Relaxed structures: amorphous Hf92Lu8 oxynitride with 50% N

A learned potential made each cell by melting and quenching, and DFT then relaxed it at 0 K.

A cell of the glass, with its volume free (Hf36Lu3N31O30), relaxed in r2SCAN+rVV10:
100
Lattice="10.953 0 0 0 10.953 0 0 0 10.953" pbc="T T T"
N 5.722 0.855 0.105
O 9.793 8.495 0.134
O 5.581 3.736 0.339
O 1.621 7.312 0.265
N 9.028 1.387 0.62
O 5.618 6.355 0.625
O 6.969 9.094 0.67
Hf 9.935 3.445 0.811
Hf 8.763 10.268 0.787
O 3.185 1.292 1.09
Hf 6.992 2.255 1.081
Hf 10.439 6.722 1.078
Hf 1.176 0.631 1.198
Hf 4.318 10.381 1.214
N 8.307 6.351 1.44
O 2.317 9.742 1.413
N 2.826 5.287 1.702
N 0.4 2.422 1.855
O 4.588 8.41 2.032
Hf 4.901 4.724 2.091
Hf 2.719 7.362 2.12
Hf 6.563 7.65 2.053
N 10.448 10.669 2.139
O 7.635 0.353 2.382
N 8.451 3.27 2.431
O 5.649 2.862 2.593
N 10.58 5.082 2.641
Hf 1.422 3.972 2.794
N 0.696 7.565 2.767
O 4.95 0.2 2.991
Hf 9.311 1.455 2.992
Hf 8.411 5.216 3.156
N 6.221 5.841 3.292
O 7.423 8.837 3.46
Hf 0.28 9.433 3.48
Hf 4.21 1.957 3.643
N 2.192 2.298 4.044
O 4.05 4.272 4
O 3.51 7.208 4.078
O 1.929 10.344 4.08
Hf 6.616 10.628 4.13
Hf 0.185 6.342 4.423
O 7.774 1.39 4.703
N 9.159 6.351 4.735
O 10.371 1.421 4.754
O 1.307 4.723 4.769
O 4.955 9.689 5.027
Hf 5.1 6.088 5.087
N 10.012 9.609 5.05
Hf 3.093 8.954 5.228
Hf 8.385 8.214 5.29
Hf 1.271 0.93 5.446
N 4.686 1.961 5.57
Hf 2.765 3.616 5.618
N 1.252 7.758 5.717
N 6.554 7.283 5.868
N 7.438 10.03 5.943
Hf 9.01 0.438 6.119
O 5.923 4.72 6.495
O 2.607 10.555 6.504
Lu 6.583 2.68 6.58
O 3.479 5.31 6.587
O 3.936 8.004 6.795
Hf 5.819 9.027 6.835
N 1.983 2.252 6.906
Hf 0.04 9.062 6.893
N 10.872 0.23 7.247
Hf 3.963 1.021 7.333
O 8.825 4.311 7.318
N 9.266 8.096 7.316
Lu 7.587 5.999 7.4
Hf 2.192 6.836 7.465
O 8.123 1.541 7.553
N 5.456 10.781 7.883
N 5.055 2.687 8.347
Hf 4.494 4.667 8.31
N 1.015 5.432 8.332
O 1.269 8.445 8.385
Hf 0.994 1.366 8.585
Hf 10.138 4.683 8.808
N 6.591 8.29 8.788
O 6.074 5.595 9.056
O 2.984 1.041 9.199
N 3.455 6.505 9.159
Hf 8.659 8.323 9.246
N 10.615 2.651 9.392
N 8.7 6.217 9.442
Hf 8.82 1.656 9.487
Hf 6.213 10.295 9.66
N 8.352 10.463 9.671
O 3.199 3.911 9.881
Hf 5.061 7.451 9.922
Lu 2.088 9.169 10.167
O 0.843 0.066 10.291
Hf 4.28 2.215 10.266
Hf 1.946 5.45 10.269
N 4.308 9.308 10.345
N 8.075 3.43 10.408
Hf 7.368 5.304 10.662
N 10.913 5.078 10.874

A cell of the glass, with its volume free (Hf37Lu3N31O32), relaxed in r2SCAN+rVV10:
103
Lattice="11.0101 0 0 0 11.0101 0 0 0 11.0101" pbc="T T T"
N 3.244 0.939 0.083
Hf 7.836 5.08 0.162
N 5.378 9.55 0.167
N 7.293 7.074 0.254
O 8.52 0.448 0.413
N 3.112 4.295 0.592
N 10.046 6.106 0.564
Hf 1.47 10.858 0.695
Hf 3.679 8.248 0.827
O 10.89 9.422 0.763
O 1.941 6.953 1.189
Hf 4.738 0.201 1.615
N 8.581 3.88 1.574
Hf 1.691 2.864 1.668
Hf 5.084 3.412 1.671
O 8.723 8.684 1.674
N 4.708 6.872 2.036
Hf 6.645 8.439 1.965
O 2.487 9.496 2.002
Hf 9.385 10.643 1.964
N 0.623 1.069 2.088
N 5.978 1.651 2.113
Hf 3.039 5.604 2.235
Hf 9.996 5.126 2.544
Lu 0.572 8.205 2.505
N 0.962 4.535 2.651
N 3.347 3.338 2.953
N 5.173 9.652 2.993
O 3.461 0.702 3.062
O 9.141 1.272 3.086
Hf 7.888 2.86 3.153
O 7.739 9.987 3.237
N 6.06 4.063 3.368
O 10.091 6.945 3.43
O 7.209 7.21 3.441
N 10.422 9.807 3.832
Hf 5.667 5.933 3.909
Hf 3.286 9.986 4.147
Hf 10.916 0.98 4.173
N 9.181 4.082 4.22
Lu 4.763 2.075 4.323
N 3.52 5.72 4.332
Hf 8.863 8.352 4.31
O 1.773 8.383 4.374
Hf 2.222 4.092 4.594
Hf 6.358 10.421 4.631
O 6.909 1.398 4.929
N 1.606 0.07 5.241
O 0.792 2.68 5.164
O 4.536 0.109 5.343
O 4.258 8.419 5.309
Hf 2.581 6.992 5.644
O 9.612 1.198 5.669
Hf 10.347 4.129 5.798
N 7.232 8.979 5.792
Hf 0.415 9.397 5.771
N 3.473 3.01 5.878
N 1.098 5.506 5.925
N 6.149 5.857 5.919
N 9.866 8.092 6.092
Hf 2.16 1.552 6.559
Hf 5.717 7.793 6.584
Hf 8.006 1.697 6.694
O 9.421 5.717 6.766
Hf 4.671 4.396 6.958
N 6.465 3.281 7.11
O 9.205 3.293 7.185
O 3.919 6.512 7.157
N 1.591 8.292 7.284
Hf 7.58 5.164 7.392
O 10.571 10.3 7.432
Hf 8.675 9.04 7.546
Hf 0.034 6.613 7.63
O 7.807 10.927 7.627
O 1.009 2.432 7.981
O 7.293 7.315 7.976
O 2.98 0.624 8.209
O 4.913 8.943 8.298
O 5.774 5.264 8.603
Hf 3.066 7.681 8.684
N 3.98 3.401 8.795
Hf 0.66 9.613 8.935
O 10.784 5.072 8.977
O 8.138 1.951 9.057
N 10.384 8.043 9.053
Hf 6.265 3.041 9.202
Lu 10.147 3.025 9.181
O 8.134 4.438 9.313
N 2.23 6.023 9.337
Hf 4.124 10.62 9.525
O 5.698 1.008 9.564
Hf 2.347 2.281 9.581
N 8.03 9.209 9.628
Hf 7.54 0.164 9.775
Hf 6.357 8.029 9.763
O 0.658 0.394 9.937
Hf 4.154 5.076 10.039
N 2.557 9.234 10.074
O 4.477 7.136 10.22
N 0.854 3.234 10.73
Hf 0.885 5.331 10.693
Hf 9.328 7.936 10.899
N 5.944 4.15 10.964

A cell of the glass, with its volume free (Hf36Lu3N31O30), relaxed in r2SCAN+rVV10:
100
Lattice="10.8807 0 0 0 10.8807 0 0 0 10.8807" pbc="T T T"
Hf 9.73 4.708 0.042
Hf 8.216 1.884 0.145
O 7.87 7.842 0.243
O 10.269 9.095 0.29
Hf 1.85 2.496 0.456
Hf 3.896 5.422 0.53
O 2.346 9.436 0.492
N 10.511 6.438 1.042
O 6.302 2.191 1.128
N 3.611 3.401 1.13
N 0.526 3.881 1.227
Hf 0.39 10.708 1.347
N 9.554 0.937 1.466
N 8.63 3.528 1.451
Hf 6.493 7.225 1.694
Hf 9.415 8.073 1.936
Hf 6.482 0.191 2.023
O 5.632 5.28 2.009
Hf 3.546 9.173 2.136
N 1.493 1.361 2.196
O 2.896 5.963 2.192
N 4.444 0.066 2.288
Hf 10.323 2.632 2.472
Hf 6.91 3.54 2.648
Hf 0.894 5.499 2.586
O 8.142 6.549 2.648
N 7.454 9.298 2.686
O 5.075 8.017 2.838
N 10.526 9.517 2.949
Hf 3.324 1.696 3.252
O 10.583 7.044 3.397
N 7.432 1.536 3.466
Hf 3.955 4.713 3.607
O 2.373 8.98 3.608
N 5.039 2.932 3.753
N 2.334 3.562 3.922
Lu 9.023 10.787 3.904
N 10.495 4.456 4.09
O 10.338 1.647 4.312
N 7.681 4.299 4.388
Hf 9.149 6.154 4.523
Hf 0.616 8.501 4.525
O 1.876 6.234 4.559
Hf 6.311 8.884 4.585
O 5.538 0.017 4.923
O 2.798 0.854 5.051
Hf 6.24 1.867 5.147
O 7.293 7.115 5.052
N 4.562 5.48 5.416
Hf 9.25 3.176 5.458
Hf 1.326 4.308 5.53
O 7.93 9.756 5.544
O 10.69 10.237 5.598
Hf 0.926 1.037 5.719
N 4.717 8.441 5.731
Hf 6.635 5.385 5.77
Hf 3.229 7.141 5.904
N 10.174 7.561 5.96
O 1.876 8.732 6.272
N 8.073 1.793 6.378
Lu 3.96 10.272 6.422
N 0.181 2.731 6.633
N 8.723 4.937 6.634
O 5.972 3.455 6.699
O 0.97 5.699 7.002
O 2.72 3.784 7.056
Hf 7.852 10.843 7.15
Hf 4.45 4.591 7.437
O 5.864 0.389 7.453
Hf 0.041 9.179 7.46
O 1.426 0.267 7.631
Hf 9.976 6.25 7.565
O 6.309 5.805 7.846
N 3.434 6.407 7.823
Lu 7.67 3.707 8.307
N 9.558 10.75 8.384
Hf 10.848 1.794 8.7
Hf 1.823 4.979 8.733
O 7.061 9.05 8.701
N 4.061 9.572 8.684
N 9.709 7.96 8.772
O 1.477 8.68 8.966
N 10.842 5.541 9.345
Hf 3.528 7.696 9.318
O 6.594 2.209 9.439
O 1.466 3.117 9.378
Hf 6.907 7.025 9.385
Hf 5.573 10.773 9.352
O 4.333 4.314 9.519
Hf 2.361 10.577 9.548
N 9.359 2.871 9.596
O 7.973 5.365 9.855
Hf 8.7 9.548 9.911
N 3.887 1.046 10.055
Hf 0.4 7.358 10.265
N 0.837 0.806 10.356
N 2.334 6.326 10.366
Hf 4.919 2.63 10.571
N 5.217 7.062 10.633
N 7.161 10.767 10.843

A cell of the glass, with its volume free (Hf36Lu3N31O30), relaxed in r2SCAN+rVV10:
100
Lattice="11.0311 0 0 0 11.0311 0 0 0 11.0311" pbc="T T T"
N 7.167 10.915 0.005
Hf 0.092 8.512 0.315
Hf 6.088 9.209 0.318
N 4.923 1.364 0.388
N 10.73 6.519 0.454
O 1.956 10.605 0.524
Hf 4.412 3.32 0.634
Hf 1.841 5.707 0.576
N 6.291 7.159 0.584
Hf 9.478 2.789 0.709
Hf 8.252 6.789 0.663
O 0.17 4.077 1.094
N 2.216 7.63 1.312
Hf 3.277 9.331 1.34
N 8.61 4.554 1.419
O 3.021 4.449 1.543
O 10.762 1.556 1.864
Hf 6.2 1.007 2.025
O 10.826 9.592 1.982
N 8.136 1.83 2.094
O 5.25 9.939 2.149
N 5.628 3.139 2.305
Hf 1.165 0.192 2.401
O 2.56 1.597 2.425
Hf 10.209 5.541 2.444
Lu 1.446 3.335 2.689
N 8.922 7.204 2.717
O 1.177 5.682 2.825
Hf 7.559 3.63 3.053
N 2.606 9.763 3.191
Hf 2.284 7.377 3.48
Hf 9.433 1.113 3.649
Hf 9.864 8.83 3.688
N 5.575 1.15 4.047
O 9.113 4.816 4.011
O 10.868 2.863 4.231
Hf 4.774 3.129 4.236
N 8.547 10.37 4.221
N 0.323 0.081 4.359
O 2.714 3.408 4.537
N 0.676 8.001 4.466
Hf 4.485 10.491 4.487
N 6.294 4.647 4.573
O 3.341 6.117 4.619
Hf 7.867 6.386 4.628
N 8.265 2.339 4.791
O 3.528 8.573 5.068
Hf 1.651 9.799 5.195
O 6.374 7.634 5.342
N 9.209 7.739 5.444
Lu 1.119 1.898 5.595
N 2.983 0.384 5.661
Hf 9.52 3.719 5.837
O 0.28 5.165 5.772
Hf 6.853 1.325 6.038
Hf 2.378 4.878 6.012
Lu 7.753 9.322 5.954
Hf 4.558 7.155 6.177
N 5.77 10.379 6.171
N 5.29 2.595 6.333
Hf 11.008 7.13 6.301
N 8.282 5.357 6.441
Hf 6.335 4.456 6.693
O 4.301 5.16 6.656
O 0.591 9.214 6.858
O 1.981 6.645 7.073
Hf 3.697 1.549 7.19
N 10.678 2.48 7.166
N 2.399 3.18 7.224
O 7.851 2.94 7.257
N 4.015 8.342 7.83
O 8.616 8.759 7.868
N 6.15 6.225 7.953
Hf 8.161 6.752 7.973
Hf 5.314 9.861 8.15
N 7.492 0.452 8.15
O 10.306 6.469 8.168
Hf 9.196 1.874 8.492
Hf 0.696 10.285 8.549
N 1.969 0.846 8.629
N 4.703 0.694 8.775
Hf 2.608 7.337 8.844
Hf 1.308 2.864 8.873
N 10.106 0.123 9.333
O 6.544 8.827 9.363
Hf 8.412 10.01 9.453
O 1.345 5.109 9.643
N 1.223 8.649 9.636
O 10.396 3.253 9.74
Hf 10.296 5.357 9.808
N 8.213 5.849 9.831
Hf 6.42 1.408 9.876
Hf 5.764 5.952 9.922
O 8.137 2.439 10.195
O 5.596 3.955 10.205
O 3.684 6.254 10.202
Hf 3.26 0.686 10.305
O 2.704 2.653 10.448
O 4.278 9.662 10.577
O 9.062 8.592 10.915

A cell of the glass, with its volume free (Hf37Lu3N31O32), relaxed in r2SCAN+rVV10:
103
Lattice="10.9779 0 0 0 10.9779 0 0 0 10.9779" pbc="T T T"
N 7.189 0.525 0.242
N 9.847 6.025 0.398
N 7.854 8.711 0.651
N 6.639 3.627 0.847
Hf 2.848 5.954 0.947
Hf 6.19 7.295 1.042
Hf 0.214 10.049 0.994
Hf 3.553 9.42 1.084
Lu 2.696 1.759 1.242
Hf 5.827 1.763 1.342
O 0.683 2.582 1.526
Hf 0.001 4.536 1.615
O 1.886 10.728 1.648
O 4.37 0.286 1.727
Hf 9.1 7.386 1.805
N 2.499 7.828 1.951
Hf 7.995 10.528 1.965
N 4.703 6.174 2.053
N 9.964 0.151 2.343
N 7.593 6.075 2.309
N 4.281 3.099 2.39
O 10.794 8.601 2.361
O 5.231 8.909 2.358
Hf 5.887 4.555 2.598
N 1.766 5.167 2.665
N 6.887 0.994 3.074
O 10.262 6.09 3.09
O 9.684 3.536 3.201
Hf 10.804 1.852 3.257
Hf 1.114 7.124 3.343
N 8.317 9.058 3.39
Hf 4.242 7.581 3.622
O 1.786 1.921 3.723
Hf 2.861 3.734 3.811
Lu 5.008 10.962 3.962
Hf 8.666 5.224 4.218
Hf 10.057 9.952 4.186
N 6.984 4.021 4.251
O 3.519 9.512 4.4
Hf 7.81 2.161 4.597
N 2.576 7.106 4.815
N 5.814 7.183 4.814
N 9.642 1.07 4.921
O 0.337 8.449 4.852
O 4.038 1.551 5.024
Hf 7.414 8.433 5.045
N 4.118 4.577 5.275
O 8.848 6.989 5.319
O 0.837 10.782 5.425
O 6.277 10.069 5.585
N 1.574 3.706 5.655
Hf 2.14 9.178 5.798
O 9.032 3.797 5.884
Lu 2.084 1.508 5.999
O 0.103 5.89 6.05
O 9.06 9.512 6.011
Hf 4.864 2.866 6.342
Hf 2.198 5.743 6.254
N 6.82 1.922 6.392
Hf 5.375 5.945 6.39
Hf 10.351 7.735 6.644
Hf 10.889 3.903 6.737
O 7.359 5.716 6.831
Hf 10.248 0.458 6.919
O 1.49 7.7 7.22
Hf 6.872 10.897 7.32
Hf 7.596 3.773 7.501
N 2.728 10.302 7.488
O 3.459 2.176 7.594
O 3.618 6.123 7.556
N 0.153 2.095 7.762
N 5.589 4.14 7.835
O 5.71 7.372 7.877
N 10.917 9.72 7.882
O 8.671 0.582 8.242
O 0.626 4.79 8.44
N 9.711 7.317 8.55
Hf 7.604 6.841 8.56
N 7.55 9.13 8.63
N 5.485 0.058 8.718
O 8.639 4.944 8.842
Hf 3.534 0.668 8.946
Hf 1.727 9.043 8.873
O 7.328 2.856 9.346
Hf 4.352 6.823 9.339
Hf 9.532 9.302 9.281
Hf 0.645 3.133 9.774
Hf 0.358 6.356 9.831
Hf 5.461 3.753 9.926
N 2.348 7.211 9.918
Hf 8.655 1.506 10.134
O 2.044 1.784 10.117
Hf 6.39 9.805 10.136
N 6.611 6.081 10.249
O 2.76 10.175 10.251
O 4.064 5.106 10.406
O 0.163 8.59 10.47
O 10.006 10.96 10.548
O 4.582 2.059 10.569
N 4.921 8.434 10.699
N 9.755 3.13 10.759
Hf 8.279 4.694 10.847
N 1.26 4.796 10.962
